Relaxed surfaces of AgIn3Sb2Se2 (P-4m2)

Miller indices refer to the conventional cell with roughly a = 4.5 Å, c = 12.5 Å. A slab's termination, or an adsorbate's site, needn't be the most stable one. Unless it was free, the lattice is the bulk crystal's, which may come from another functional.

A (001) slab (AgIn3Sb2Se2), relaxed in r2SCAN+rVV10 with the first 3 atoms held:
8
Lattice="4.4845 0 0 0 4.4845 0 0 0 25.3597" pbc="T T F"
Sb 0 2.242 11.71
In 0 0 13.381
Sb 2.242 0 15.052
Ag 0 0 7.596
Se 2.242 0 8.504
In 2.242 2.242 10.083
In 2.242 2.242 16.816
Se 0 2.242 18.149
